Relaxed structures from a DFT study of an O vacancy near the interface of monoclinic HfO2(001) on amorphous SiO2

They can include metastable forms and reference structures, such as a clean host or a free molecule. Learned potentials proposed many of the starting structures, and made any amorphous part.

A reaction's end (HHf50O177Si39, charge +1), relaxed in r2SCAN:
267
Lattice="11.4649 0 0 0.1224 11.5557 0 0 0 26.6217" pbc="T T T"
O 10.501 1.837 0.109
O 0.527 4.079 0.055
O 2.898 8.638 0.092
O 7.952 8.833 0.098
O 3.458 11.326 0.079
O 1.18 6.732 0.216
O 6.189 4.156 0.298
O 2.8 2.301 0.506
O 9.653 5.318 0.506
O 0.608 9.316 0.511
O 7.471 0.269 0.605
Hf 5.702 11.41 0.657
O 5.474 7.014 0.761
Hf 3.563 6.782 0.966
Hf 10.015 9.021 0.969
Hf 0.797 2.24 1.213
Hf 7.791 4.499 1.239
Hf 9.142 0.788 1.393
Hf 4.751 3.193 1.361
Hf 2.43 10.107 1.537
Hf 0.144 5.585 1.573
Hf 6.845 7.998 1.664
O 1.211 0.32 1.771
O 8.343 2.699 1.822
O 3.642 4.896 1.755
O 5.883 9.744 1.886
O 10.655 7.362 2.006
O 5.499 1.461 2.354
O 10.155 10.7 2.404
O 0.937 3.784 2.538
O 7.773 6.179 2.458
O 3.317 8.371 2.567
O 10.842 1.756 2.747
O 8.637 8.682 2.724
O 6.327 4.034 2.824
O 1.707 6.284 2.809
O 3.879 10.98 2.775
O 3.57 2.861 3.227
O 10.333 5.115 3.221
O 8.152 0.562 3.271
O 1.268 9.744 3.264
O 5.918 7.598 3.493
Hf 0.245 0.012 3.646
Hf 7.176 2.306 3.676
Hf 2.653 4.628 3.68
Hf 9.522 6.982 3.704
Hf 4.871 9.368 3.734
Hf 4.006 1.067 4.015
Hf 10.891 3.365 4.145
Hf 1.801 7.945 4.11
Hf 8.705 10.32 4.086
Hf 6.35 5.706 4.156
O 1.969 0.8 4.409
O 8.89 3.017 4.539
O 4.351 5.418 4.463
O 6.693 10.04 4.467
O 11.258 7.559 4.573
O 5.896 1.334 5.035
O 10.58 10.566 5.046
O 1.337 3.649 5.09
O 8.25 5.943 5.111
O 3.674 8.265 5.146
O 4.411 10.739 5.348
O 11.185 1.484 5.354
O 6.636 3.802 5.387
O 2.09 6.094 5.407
O 8.988 8.409 5.384
O 3.632 2.058 5.909
O 10.53 4.426 5.945
O 1.397 8.998 5.908
O 8.319 11.361 5.912
O 5.989 6.626 6.045
Hf 1.632 1.755 6.275
Hf 8.52 4.076 6.339
Hf 10.893 8.641 6.335
Hf 6.325 10.988 6.282
Hf 3.959 6.388 6.35
Hf 9.944 0.434 6.709
Hf 5.355 2.774 6.702
Hf 3.141 9.674 6.72
Hf 0.806 5.082 6.763
Hf 7.729 7.374 6.772
O 2.178 11.468 7.05
O 4.391 4.554 7.106
O 6.783 9.172 7.123
O 9.086 2.295 7.222
O 11.37 6.887 7.264
O 10.916 10.301 7.632
O 6.272 1.081 7.666
O 1.678 3.379 7.686
O 4.038 7.995 7.745
O 8.611 5.689 7.753
O 4.828 10.552 7.933
O 0.141 1.297 7.984
O 7.065 3.646 7.985
O 2.475 5.96 8.029
O 9.39 8.208 8.065
O 8.826 0.079 8.517
O 2.026 9.313 8.493
O 4.333 2.465 8.557
O 11.166 4.717 8.621
O 6.705 7.079 8.665
Hf 7.965 1.892 8.917
Hf 3.373 4.261 8.947
Hf 5.696 8.839 8.939
Hf 1.131 11.116 8.871
Hf 10.292 6.546 9.072
Hf 4.777 0.624 9.257
Hf 0.222 2.914 9.361
Hf 7.156 5.248 9.382
Hf 2.541 7.581 9.435
Hf 9.38 9.842 9.357
O 2.781 0.243 9.675
O 5.155 4.968 9.806
O 7.4 9.538 9.807
O 0.556 7.156 9.99
O 9.697 2.227 10.096
O 2.041 3.288 10.235
O 11.228 10.223 10.182
O 6.633 0.882 10.27
O 9.027 5.386 10.348
O 4.449 7.769 10.332
O 7.394 3.356 10.512
O 5.141 10.27 10.546
O 0.611 1.048 10.576
O 2.887 5.658 10.604
O 9.748 7.986 10.821
O 4.37 1.599 11.081
O 2.116 8.928 11.092
O 11.268 3.882 11.238
O 8.972 10.979 11.164
Hf 2.483 1.091 11.527
O 6.797 6.228 11.493
Hf 9.239 3.737 11.579
Hf 4.782 6.023 11.559
Hf 7.044 10.505 11.647
Hf 10.544 0.269 11.655
Hf 0.197 8.322 11.741
Hf 6.179 2.272 11.793
Hf 1.581 4.613 11.942
Hf 3.802 9.643 11.921
O 5.081 3.972 12.384
O 1.515 6.862 12.516
Hf 8.427 7.128 12.459
O 7.561 8.878 12.525
O 11.319 10.218 12.654
O 2.576 2.911 12.778
O 7.211 0.71 12.901
O 4.001 7.736 12.942
O 9.711 1.606 13.008
O 7.712 3.104 13.026
O 9.437 5.077 13.053
O 5.294 10.678 13.087
O 3.349 5.339 13.212
O 0.785 0.688 13.252
O 10.568 7.223 13.281
Si 3.998 3.358 13.48
Si 2.772 6.841 13.544
O 4.894 1.842 13.551
O 0.523 4.812 13.607
Si 8.246 1.721 13.709
H 0.814 1.452 13.851
Si 10.68 5.672 13.948
O 1.612 9.442 14.048
Si 4.916 0.296 14.191
Si 0.541 10.761 14.17
O 8.013 6.875 14.386
O 3.449 0.085 14.783
O 10.547 10.507 14.904
O 3.854 3.597 15.035
O 2.402 7.198 15.076
O 8.061 1.697 15.315
O 5.931 0.287 15.432
O 10.516 5.445 15.543
Si 1.811 8.649 15.495
O 1.212 11.462 15.577
Si 8.124 7.357 15.912
O 9.143 8.613 16.01
Si 2.716 11.172 16.074
O 0.356 8.6 16.166
Si 10.451 9.508 16.177
Si 6.748 1.402 16.279
O 2.853 9.564 16.324
O 6.667 7.769 16.434
O 5.872 2.757 16.501
Si 4.484 3.615 16.513
O 4.665 5.177 16.846
O 8.653 6.269 17.015
Si 10.13 5.626 17.114
O 3.104 0.371 17.381
O 3.355 2.991 17.48
O 10.376 10.338 17.54
O 4.43 7.734 17.635
O 7.107 0.762 17.71
O 11.257 6.596 17.767
Si 5.952 8.304 17.767
O 6.236 9.887 17.804
Si 4.011 6.191 17.936
O 2.407 6.059 17.981
O 10.102 4.351 18.15
Si 2.92 1.682 18.312
Si 6.977 11.026 18.688
O 1.376 1.738 18.754
Si 1.034 6.362 18.782
Si 10.048 10.557 19.098
O 6.501 7.707 19.182
O 4.71 5.756 19.329
O 8.432 10.611 19.28
O 3.927 1.584 19.548
O 10.66 0.36 19.55
Si 10.688 4.279 19.697
O 0.621 5.106 19.716
O 1.266 7.685 19.655
O 5.936 11.303 19.888
Si 0.322 1.436 19.955
O 10.695 9.355 19.973
Si 5.978 6.452 20.058
O 10.972 2.791 20.215
O 7.209 5.437 20.257
Si 0.682 8.89 20.53
O 1.781 10.094 20.469
Si 4.778 0.741 20.625
O 9.674 4.913 20.786
O 1.173 0.957 21.262
O 5.751 1.757 21.4
Si 8.222 5.024 21.453
O 5.411 6.858 21.527
O 3.789 11.521 21.542
Si 2.193 11.192 21.606
O 5.162 4.216 21.992
O 7.69 3.591 22.059
O 0.53 8.442 22.081
Si 6.19 3.003 22.306
Si 4.999 5.716 22.596
O 8.227 6.19 22.606
O 1.742 10.557 23.048
O 3.513 5.846 23.15
Si 0.755 9.296 23.432
O 6.039 2.433 23.828
O 5.988 5.827 23.873
Si 7.388 6.599 23.948
O 10.796 9.793 23.986
O 7.119 8.164 24.232
O 10.136 0.689 24.328
O 11.196 2.991 24.419
O 1.734 4.596 24.381
O 8.291 10.406 24.496
O 3.529 1.428 24.573
Si 3.223 5.147 24.587
O 1.351 8.36 24.603
O 10.759 5.529 24.747
Si 9.817 10.758 24.808
Si 4.822 2.412 24.869
O 4.182 3.883 24.946
Si 0.334 4.348 25.062
Si 11.088 1.612 25.203
O 8.183 6.026 25.245
Si 7.282 9.4 25.278
O 1.131 1.088 25.669
O 3.441 6.188 25.746
Si 9.707 6.228 25.749
O 5.953 10.188 25.711
Si 2.767 1.098 25.966
O 10.158 7.737 26.002
Si 1.396 8.209 26.2
O 5.242 1.82 26.343
O 9.981 10.77 26.43

A reaction's end (HHf50O177Si39, charge +1), relaxed in HSE06:
267
Lattice="11.4649 0 0 0.1224 11.5557 0 0 0 26.6217" pbc="T T T"
O 10.493 1.835 0.107
O 0.528 4.084 0.053
O 2.877 8.647 0.086
O 7.939 8.843 0.106
O 3.448 11.328 0.098
O 1.182 6.741 0.215
O 6.143 4.153 0.315
O 2.78 2.301 0.517
O 9.633 5.298 0.531
O 0.588 9.311 0.505
O 7.452 0.264 0.622
Hf 5.686 11.407 0.662
O 5.457 7.019 0.754
Hf 3.547 6.785 0.932
Hf 9.997 9.019 0.965
Hf 0.781 2.237 1.218
Hf 7.748 4.493 1.246
Hf 9.12 0.795 1.401
Hf 4.713 3.195 1.388
Hf 2.399 10.101 1.546
Hf 0.124 5.591 1.579
Hf 6.817 8.001 1.67
O 1.19 0.319 1.786
O 8.301 2.691 1.82
O 3.608 4.911 1.767
O 5.841 9.736 1.887
O 10.626 7.358 2.01
O 5.462 1.457 2.372
O 10.12 10.697 2.401
O 0.9 3.78 2.545
O 7.738 6.172 2.465
O 3.275 8.359 2.568
O 10.817 1.751 2.741
O 8.61 8.673 2.72
O 6.296 4.027 2.831
O 1.659 6.272 2.835
O 3.841 10.964 2.794
O 3.526 2.852 3.23
O 10.318 5.119 3.232
O 8.136 0.561 3.285
O 1.235 9.736 3.267
O 5.879 7.583 3.489
Hf 0.206 0 3.647
Hf 7.134 2.292 3.68
Hf 2.611 4.62 3.69
Hf 9.487 6.969 3.701
Hf 4.826 9.348 3.74
Hf 3.961 1.055 4.027
Hf 1.759 7.935 4.123
Hf 8.657 10.305 4.089
Hf 10.849 3.356 4.15
Hf 6.306 5.694 4.168
O 1.928 0.782 4.428
O 8.846 3.041 4.513
O 4.312 5.389 4.49
O 6.646 10.033 4.46
O 11.218 7.559 4.574
O 5.85 1.315 5.043
O 10.532 10.554 5.048
O 1.295 3.637 5.109
O 8.204 5.931 5.12
O 3.632 8.247 5.163
O 11.143 1.468 5.34
O 6.59 3.775 5.392
O 2.057 6.077 5.425
O 8.943 8.383 5.375
O 4.368 10.716 5.355
O 3.587 2.051 5.91
O 1.355 8.986 5.919
O 8.27 11.304 5.925
O 10.489 4.387 5.963
O 5.947 6.595 6.054
Hf 1.586 1.741 6.278
Hf 8.472 4.058 6.336
Hf 10.845 8.624 6.331
Hf 6.274 10.966 6.284
Hf 3.922 6.358 6.369
Hf 9.892 0.423 6.7
Hf 5.309 2.748 6.716
Hf 3.099 9.655 6.738
Hf 0.76 5.07 6.781
Hf 7.693 7.348 6.78
O 8.962 2.24 7.14
O 6.706 9.125 7.105
O 2.149 11.456 7.074
O 4.35 4.528 7.155
O 11.308 6.862 7.245
O 10.869 10.284 7.644
O 6.196 1.051 7.667
O 1.64 3.364 7.727
O 8.562 5.66 7.774
O 3.99 7.961 7.775
O 0.097 1.29 7.948
O 4.776 10.52 7.936
O 7.01 3.626 7.993
O 2.441 5.929 8.049
O 9.344 8.194 8.037
O 8.815 0.083 8.52
O 1.991 9.291 8.513
O 4.262 2.415 8.565
O 11.15 4.715 8.63
O 6.65 7.033 8.685
Hf 7.897 1.872 8.893
Hf 5.663 8.804 8.92
Hf 1.068 11.102 8.864
Hf 3.309 4.201 8.962
Hf 10.222 6.516 9.063
Hf 4.693 0.579 9.288
Hf 9.364 9.834 9.343
Hf 0.136 2.891 9.362
Hf 7.095 5.202 9.422
Hf 2.472 7.55 9.439
O 2.696 0.187 9.743
O 7.379 9.541 9.728
O 9.624 2.437 9.875
O 5.086 4.897 9.854
O 0.523 7.124 9.932
O 11.235 10.129 10.197
O 6.567 0.836 10.259
O 2.021 3.11 10.323
O 8.954 5.365 10.391
O 4.386 7.761 10.417
O 0.446 0.993 10.533
O 7.317 3.288 10.53
O 5.122 10.209 10.511
O 2.817 5.569 10.629
O 9.678 7.906 10.746
O 4.296 1.545 11.114
O 2.099 8.912 11.146
O 8.96 10.939 11.139
O 11.253 3.858 11.255
Hf 2.289 1.244 11.483
O 6.707 6.117 11.525
Hf 9.207 3.639 11.575
Hf 4.712 5.892 11.618
Hf 7.047 10.452 11.592
Hf 0.096 8.238 11.722
Hf 6.13 2.184 11.8
Hf 10.742 11.513 11.817
Hf 3.86 9.403 11.873
Hf 1.541 4.585 12.038
H 3.063 11.13 12.257
Hf 8.396 7.039 12.399
O 7.471 8.758 12.386
O 5.008 3.849 12.473
O 1.48 6.87 12.551
O 11.025 9.836 12.713
O 9.671 1.59 12.832
O 2.542 2.883 12.845
O 7.196 0.644 12.888
O 7.647 3.03 13.019
O 4.013 7.697 12.991
O 5.348 10.558 13.033
O 0.871 0.552 13.052
O 9.342 4.95 13.082
O 10.488 7.071 13.179
O 3.291 5.374 13.263
Si 3.994 3.125 13.546
O 4.796 1.626 13.607
Si 8.266 1.665 13.648
Si 2.721 6.864 13.583
O 0.466 4.79 13.651
Si 10.574 5.583 13.946
Si 5.043 0.082 14.232
O 1.684 9.794 14.209
O 8.096 6.948 14.373
Si 0.879 11.241 14.419
O 10.825 11.023 14.981
O 3.889 11.123 15.023
O 3.884 3.527 15.058
O 2.322 7.384 15.058
O 8.198 1.656 15.266
O 6.144 0.221 15.382
O 10.401 5.376 15.54
Si 1.662 8.793 15.514
O 9.002 9.126 15.544
O 1.5 0.383 15.694
Si 8.258 7.684 15.783
O 0.114 8.683 15.922
Si 10.389 9.802 15.98
Si 6.889 1.372 16.234
Si 2.908 11.143 16.293
O 5.994 2.723 16.404
O 6.801 7.883 16.42
Si 4.612 3.584 16.489
O 2.509 9.599 16.641
O 4.797 5.156 16.772
O 9.067 6.917 16.983
Si 10.276 5.853 17.081
O 3.421 0.338 17.548
O 3.545 2.974 17.519
O 10.286 10.383 17.462
O 0.186 6.562 17.55
O 4.596 7.703 17.642
O 7.198 0.777 17.696
Si 6.099 8.32 17.791
Si 4.223 6.146 17.927
O 6.313 9.908 17.88
O 2.644 5.991 18.116
O 10.032 4.696 18.225
Si 3.094 1.697 18.381
O 1.523 1.71 18.703
Si 7.046 11.079 18.719
Si 1.226 6.372 18.767
Si 10.096 10.602 19.043
O 6.669 7.695 19.185
O 4.999 5.66 19.252
O 8.497 10.683 19.332
O 10.756 0.39 19.447
O 1.362 7.726 19.616
O 4.008 1.717 19.689
Si 10.728 4.391 19.693
O 0.668 5.196 19.72
Si 0.404 1.477 19.857
O 10.782 9.389 19.868
O 5.984 11.385 19.89
O 11.045 2.846 19.991
Si 6.158 6.434 20.057
O 7.397 5.457 20.327
O 1.839 10.133 20.449
Si 0.749 8.926 20.479
Si 4.844 0.782 20.697
O 9.808 4.866 20.936
O 1.202 1.005 21.205
O 5.851 1.717 21.525
O 5.471 6.826 21.479
Si 8.34 5.014 21.56
Si 2.214 11.239 21.587
O 3.818 11.547 21.559
O 5.237 4.199 21.985
O 0.549 8.492 22.031
O 7.761 3.596 22.154
Si 6.26 3.006 22.379
Si 5.038 5.702 22.56
O 8.302 6.189 22.698
O 1.726 10.604 23.018
O 3.543 5.821 23.096
Si 0.751 9.331 23.397
O 6.062 2.483 23.909
O 5.999 5.841 23.852
O 10.784 9.811 23.949
Si 7.394 6.605 23.989
O 10.136 0.696 24.333
O 7.121 8.168 24.252
O 11.237 2.981 24.419
O 1.702 4.68 24.358
Si 3.214 5.171 24.549
O 8.286 10.409 24.492
O 3.53 1.429 24.59
O 1.334 8.402 24.587
O 10.704 5.493 24.763
Si 9.812 10.761 24.796
Si 4.806 2.432 24.898
O 4.132 3.886 24.933
Si 0.329 4.355 25.063
Si 11.093 1.61 25.208
O 8.139 6.026 25.312
Si 7.279 9.412 25.287
O 1.129 1.081 25.687
O 3.445 6.215 25.701
O 5.949 10.197 25.711
Si 9.679 6.206 25.778
Si 2.766 1.099 25.982
O 10.141 7.711 26.016
Si 1.38 8.217 26.184
O 5.204 1.828 26.372
O 9.971 10.761 26.416

A reaction's end (HHf50O177Si39, charge +1), relaxed in HSE06:
267
Lattice="11.4649 0 0 0.1224 11.5557 0 0 0 26.6217" pbc="T T T"
O 0.527 4.087 0.045
O 10.491 1.839 0.099
O 2.876 8.651 0.083
O 7.938 8.847 0.101
O 3.447 11.33 0.096
O 1.181 6.744 0.214
O 6.14 4.157 0.311
O 2.778 2.303 0.513
O 9.636 5.299 0.529
O 0.587 9.313 0.504
O 7.451 0.27 0.61
O 5.454 7.025 0.742
Hf 5.687 11.41 0.653
Hf 3.546 6.789 0.927
Hf 9.995 9.022 0.958
Hf 0.778 2.241 1.21
Hf 7.746 4.497 1.238
Hf 9.118 0.8 1.392
Hf 4.71 3.198 1.383
Hf 2.398 10.104 1.543
Hf 0.121 5.593 1.574
Hf 6.812 8.005 1.662
O 1.186 0.321 1.778
O 8.3 2.696 1.815
O 3.606 4.915 1.763
O 5.841 9.743 1.885
O 10.622 7.361 2.006
O 5.459 1.46 2.368
O 10.116 10.701 2.391
O 0.897 3.785 2.537
O 7.735 6.177 2.457
O 3.271 8.361 2.562
O 10.813 1.755 2.732
O 8.606 8.676 2.713
O 6.296 4.03 2.827
O 1.655 6.276 2.832
O 3.837 10.964 2.798
O 3.527 2.857 3.225
O 10.312 5.121 3.226
O 8.128 0.562 3.274
O 1.234 9.741 3.268
O 5.872 7.585 3.479
Hf 0.204 0.005 3.638
Hf 7.133 2.295 3.675
Hf 2.61 4.625 3.684
Hf 9.479 6.97 3.692
Hf 4.822 9.35 3.737
Hf 3.963 1.061 4.022
Hf 10.845 3.361 4.142
Hf 1.758 7.937 4.119
Hf 8.652 10.306 4.076
Hf 6.301 5.698 4.163
O 1.927 0.791 4.414
O 8.845 3.037 4.512
O 4.308 5.394 4.486
O 6.641 10.025 4.465
O 11.213 7.562 4.566
O 5.852 1.32 5.042
O 10.521 10.56 5.032
O 1.292 3.642 5.097
O 8.199 5.932 5.114
O 3.624 8.257 5.154
O 11.141 1.47 5.328
O 6.591 3.782 5.389
O 2.054 6.08 5.419
O 8.936 8.385 5.369
O 4.369 10.722 5.364
O 3.589 2.054 5.902
O 1.348 8.982 5.929
O 8.26 11.313 5.91
O 10.489 4.389 5.956
O 5.941 6.606 6.047
Hf 1.587 1.752 6.263
Hf 8.472 4.069 6.332
Hf 10.835 8.609 6.319
Hf 6.274 10.956 6.288
Hf 3.916 6.359 6.367
Hf 9.872 0.436 6.67
Hf 5.314 2.755 6.709
Hf 3.089 9.671 6.731
Hf 0.764 5.066 6.779
Hf 7.683 7.352 6.782
O 8.972 2.248 7.139
O 4.36 4.527 7.143
O 6.706 9.132 7.124
O 2.118 11.469 7.063
O 11.3 6.856 7.236
O 10.862 10.293 7.609
O 6.226 1.055 7.67
O 1.647 3.356 7.708
O 8.566 5.665 7.764
O 3.974 7.985 7.751
O 0.068 1.307 7.943
O 7.024 3.623 7.995
O 2.45 5.928 8.039
O 9.341 8.199 8.037
O 4.781 10.536 7.964
O 8.813 0.069 8.512
O 2.018 9.346 8.535
O 4.263 2.397 8.554
O 11.163 4.706 8.629
O 6.66 7.034 8.675
Hf 0.932 11.098 8.795
Hf 7.944 1.884 8.903
Hf 3.32 4.21 8.97
Hf 5.632 8.778 8.95
Hf 10.227 6.51 9.062
Hf 4.815 0.615 9.275
Hf 0.186 2.899 9.38
Hf 7.102 5.202 9.429
Hf 9.303 9.817 9.361
Hf 2.495 7.556 9.453
O 2.743 0.048 9.694
O 7.33 9.539 9.775
H 3.033 10.652 9.771
O 9.668 2.383 9.906
O 5.1 4.877 9.857
O 0.524 7.135 9.914
O 11.186 10.121 10.162
O 6.613 0.839 10.265
O 2.045 3.153 10.29
O 4.418 7.657 10.329
O 8.975 5.339 10.372
O 0.556 0.923 10.532
O 7.346 3.282 10.529
O 2.816 5.585 10.615
O 5.052 10.203 10.564
O 9.674 7.892 10.747
O 4.313 1.522 11.096
O 2.125 8.917 11.11
O 8.953 10.922 11.162
O 11.27 3.845 11.252
O 6.729 6.133 11.507
Hf 9.228 3.631 11.576
Hf 4.714 5.964 11.584
Hf 7.036 10.44 11.647
Hf 2.336 1.101 11.656
Hf 0.113 8.228 11.706
Hf 6.135 2.203 11.811
Hf 10.753 11.517 11.798
Hf 1.578 4.552 12.016
Hf 3.767 9.637 12.024
Hf 8.406 7.032 12.422
O 7.522 8.774 12.443
O 5.029 3.864 12.457
O 1.473 6.868 12.53
O 11.071 9.851 12.686
O 9.683 1.58 12.833
O 7.203 0.654 12.898
O 2.571 2.862 12.868
O 7.668 3.035 13.023
O 3.963 7.764 12.993
O 0.851 0.562 13.111
O 9.37 4.952 13.072
O 5.373 10.589 13.098
O 3.309 5.391 13.23
O 10.496 7.08 13.191
Si 4.019 3.175 13.549
O 4.817 1.665 13.618
O 0.492 4.782 13.631
Si 2.718 6.878 13.562
Si 8.28 1.667 13.653
Si 10.607 5.579 13.937
O 1.692 9.767 14.217
Si 5.033 0.135 14.27
O 8.078 6.906 14.387
Si 0.857 11.199 14.442
O 10.796 10.974 14.977
O 3.871 11.18 15.05
O 3.937 3.588 15.059
O 2.296 7.344 15.056
O 8.214 1.661 15.272
O 6.134 0.259 15.419
O 10.431 5.367 15.532
Si 1.672 8.76 15.526
O 9.006 9.07 15.559
O 1.451 0.319 15.745
Si 8.247 7.639 15.797
O 0.128 8.675 15.955
Si 10.38 9.767 15.997
Si 6.913 1.397 16.255
Si 2.893 11.123 16.323
O 6.03 2.755 16.43
O 6.796 7.863 16.44
Si 4.64 3.603 16.503
O 2.547 9.56 16.637
O 4.82 5.166 16.824
O 9.049 6.857 16.991
Si 10.281 5.821 17.079
O 3.558 2.95 17.493
O 10.261 10.364 17.471
O 3.387 0.313 17.59
O 0.175 6.551 17.562
O 7.223 0.791 17.712
O 4.596 7.718 17.67
Si 6.103 8.326 17.807
O 6.338 9.913 17.88
Si 4.221 6.162 17.957
O 2.64 5.994 18.119
O 10.047 4.657 18.219
Si 3.092 1.701 18.386
O 1.522 1.748 18.713
Si 7.058 11.088 18.726
Si 1.221 6.363 18.774
Si 10.096 10.601 19.051
O 6.671 7.71 19.206
O 4.975 5.691 19.299
O 10.773 0.386 19.432
O 8.502 10.694 19.358
O 1.354 7.717 19.622
O 4.01 1.731 19.692
Si 10.73 4.378 19.698
O 0.672 5.181 19.725
Si 0.406 1.479 19.861
O 10.783 9.39 19.879
O 5.982 11.392 19.885
O 11.034 2.837 20.022
Si 6.158 6.452 20.081
O 7.392 5.463 20.332
Si 0.75 8.92 20.483
O 1.845 10.124 20.451
Si 4.844 0.788 20.695
O 9.805 4.874 20.93
O 1.206 0.996 21.205
O 5.85 1.721 21.527
O 5.492 6.844 21.513
Si 8.339 5.015 21.56
Si 2.219 11.233 21.585
O 3.821 11.547 21.554
O 5.243 4.206 21.988
O 0.551 8.486 22.035
O 7.764 3.595 22.152
Si 6.262 3.01 22.379
Si 5.043 5.707 22.572
O 8.3 6.184 22.705
O 1.731 10.6 23.018
O 3.545 5.824 23.096
Si 0.753 9.33 23.397
O 6.062 2.488 23.91
O 5.998 5.832 23.871
O 10.785 9.813 23.945
Si 7.391 6.602 23.995
O 10.135 0.698 24.325
O 1.698 4.683 24.349
O 7.119 8.166 24.25
O 11.236 2.982 24.41
Si 3.21 5.172 24.546
O 8.285 10.409 24.484
O 3.531 1.429 24.587
O 1.332 8.402 24.587
O 10.7 5.494 24.757
Si 9.811 10.763 24.789
Si 4.804 2.434 24.895
O 4.125 3.886 24.932
Si 0.326 4.357 25.055
Si 11.092 1.612 25.2
O 8.137 6.029 25.321
Si 7.278 9.414 25.28
O 1.128 1.084 25.681
O 3.438 6.215 25.699
O 5.948 10.199 25.705
Si 9.68 6.209 25.776
Si 2.764 1.1 25.978
O 10.142 7.713 26.012
Si 1.378 8.22 26.184
O 5.202 1.831 26.37
O 9.969 10.764 26.409
